Relaxed crystal structures

Li2Ti3N4 (R-3m), relaxed in r2SCAN:
{"group": "R-3m", "cell": {"a": 3.026, "c": 30.807}, "sites": [["Ti", "3a", 0, 0, 0], ["Ti", "6c", 0, 0, 0.4124], ["N", "6c", 0, 0, 0.2937], ["N", "6c", 0, 0, 0.1162], ["Li", "6c", 0, 0, 0.1896]]}

Li2Zr3N4 (P-3m1), relaxed in r2SCAN:
{"group": "P-3m1", "cell": {"a": 3.254, "c": 10.998}, "sites": [["Zr", "1a", 0, 0, 0], ["Zr", "2c", 0, 0, 0.2546], ["N", "2d", "1/3", "2/3", 0.1272], ["N", "2d", "1/3", "2/3", 0.637], ["Li", "2d", "1/3", "2/3", 0.4424]]}

Li2Zr3N4 (P63mc), no spin, relaxed in r2SCAN:
{"group": "P6_3mc", "cell": {"a": 3.246, "c": 21.862}, "sites": [["N", "2a", 0, 0, 0], ["Zr", "2b", "1/3", "2/3", 0.0544], ["N", "2b", "1/3", "2/3", 0.6185], ["Zr", "2b", "1/3", "2/3", 0.1852], ["N", "2a", 0, 0, 0.2454], ["Zr", "2b", "1/3", "2/3", 0.8056], ["N", "2b", "1/3", "2/3", 0.3623], ["Li", "2a", 0, 0, 0.4005], ["Li", "2b", "1/3", "2/3", 0.4591]]}

Li2Hf3N4 (R-3m), relaxed in r2SCAN:
{"group": "R-3m", "cell": {"a": 3.214, "c": 64.133}, "sites": [["Hf", "6c", 0, 0, 0.354], ["Hf", "6c", 0, 0, 0.4388], ["Hf", "6c", 0, 0, 0.1464], ["N", "3a", 0, 0, 0], ["N", "3b", 0, 0, 0.5], ["N", "6c", 0, 0, 0.2938], ["N", "6c", 0, 0, 0.0866], ["N", "6c", 0, 0, 0.2076], ["Li", "6c", 0, 0, 0.053], ["Li", "6c", 0, 0, 0.2602]]}

Lu3Mg2N4 (R-3m), relaxed in PBEsol:
{"group": "R-3m", "cell": {"a": 3.393, "c": 34.206}, "sites": [["Lu", "3a", 0, 0, 0], ["Lu", "6c", 0, 0, 0.4087], ["N", "6c", 0, 0, 0.2926], ["N", "6c", 0, 0, 0.1235], ["Mg", "6c", 0, 0, 0.1928]]}

Ca3Hf2N4 (P-3m1), relaxed in r2SCAN:
{"group": "P-3m1", "cell": {"a": 3.304, "c": 14.445}, "sites": [["Hf", "2d", "1/3", "2/3", 0.1904], ["Ca", "1a", 0, 0, 0], ["Ca", "2d", "1/3", "2/3", 0.6211], ["N", "2c", 0, 0, 0.2776], ["N", "2d", "1/3", "2/3", 0.8888]]}

Ca3Ta2N4 (P-3m1), relaxed in PBEsol:
{"group": "P-3m1", "cell": {"a": 3.181, "c": 14.229}, "sites": [["Ta", "2d", "1/3", "2/3", 0.1923], ["Ca", "1a", 0, 0, 0], ["Ca", "2d", "1/3", "2/3", 0.6218], ["N", "2c", 0, 0, 0.2759], ["N", "2d", "1/3", "2/3", 0.8899]]}

Ca3Ta2N4 (P-3m1), relaxed in r2SCAN:
{"group": "P-3m1", "cell": {"a": 3.203, "c": 14.32}, "sites": [["Ta", "2d", "1/3", "2/3", 0.1922], ["Ca", "1a", 0, 0, 0], ["Ca", "2d", "1/3", "2/3", 0.6217], ["N", "2c", 0, 0, 0.2751], ["N", "2d", "1/3", "2/3", 0.8894]]}

Ba2Th3N4 (P-3m1), relaxed in r2SCAN:
{"group": "P-3m1", "cell": {"a": 3.722, "c": 16.557}, "sites": [["Th", "2d", "1/3", "2/3", 0.1795], ["Th", "1a", 0, 0, 0], ["Ba", "2d", "1/3", "2/3", 0.6335], ["N", "2c", 0, 0, 0.2552], ["N", "2d", "1/3", "2/3", 0.9097]]}

Mg3Hf2N4 (R-3m), relaxed in PBEsol:
{"group": "R-3m", "cell": {"a": 3.164, "c": 38.354}, "sites": [["Mg", "3a", 0, 0, 0], ["Hf", "6c", 0, 0, 0.3995], ["N", "6c", 0, 0, 0.2985], ["N", "6c", 0, 0, 0.0991], ["Mg", "6c", 0, 0, 0.2013]]}

Mg3Hf2N4 (R-3m), relaxed in r2SCAN:
{"group": "R-3m", "cell": {"a": 3.176, "c": 38.472}, "sites": [["Mg", "3a", 0, 0, 0], ["Hf", "6c", 0, 0, 0.3996], ["N", "6c", 0, 0, 0.2984], ["N", "6c", 0, 0, 0.0988], ["Mg", "6c", 0, 0, 0.2009]]}
